Relaxed structures: Lu2ZrN2S2

In Lu2ZrN2S2, every Lu atom was replaced by Sc, In or Er. Each began in the structure of Lu2ZrN2S2, and the atoms and the lattice relaxed within its symmetry.

Sc2ZrN2S2 (P-6m2), held on the lattice of Lu2ZrN2S2, relaxed in PBE (VASP):
{"group": "P-6m2", "cell": {"a": 3.564, "c": 11.566}, "sites": [["N", "1a", 0, 0, 0], ["N", "1f", "2/3", "1/3", 0.5], ["S", "2g", 0, 0, 0.2622], ["Sc", "2h", "1/3", "2/3", 0.1258], ["Zr", "1b", 0, 0, 0.5]]}
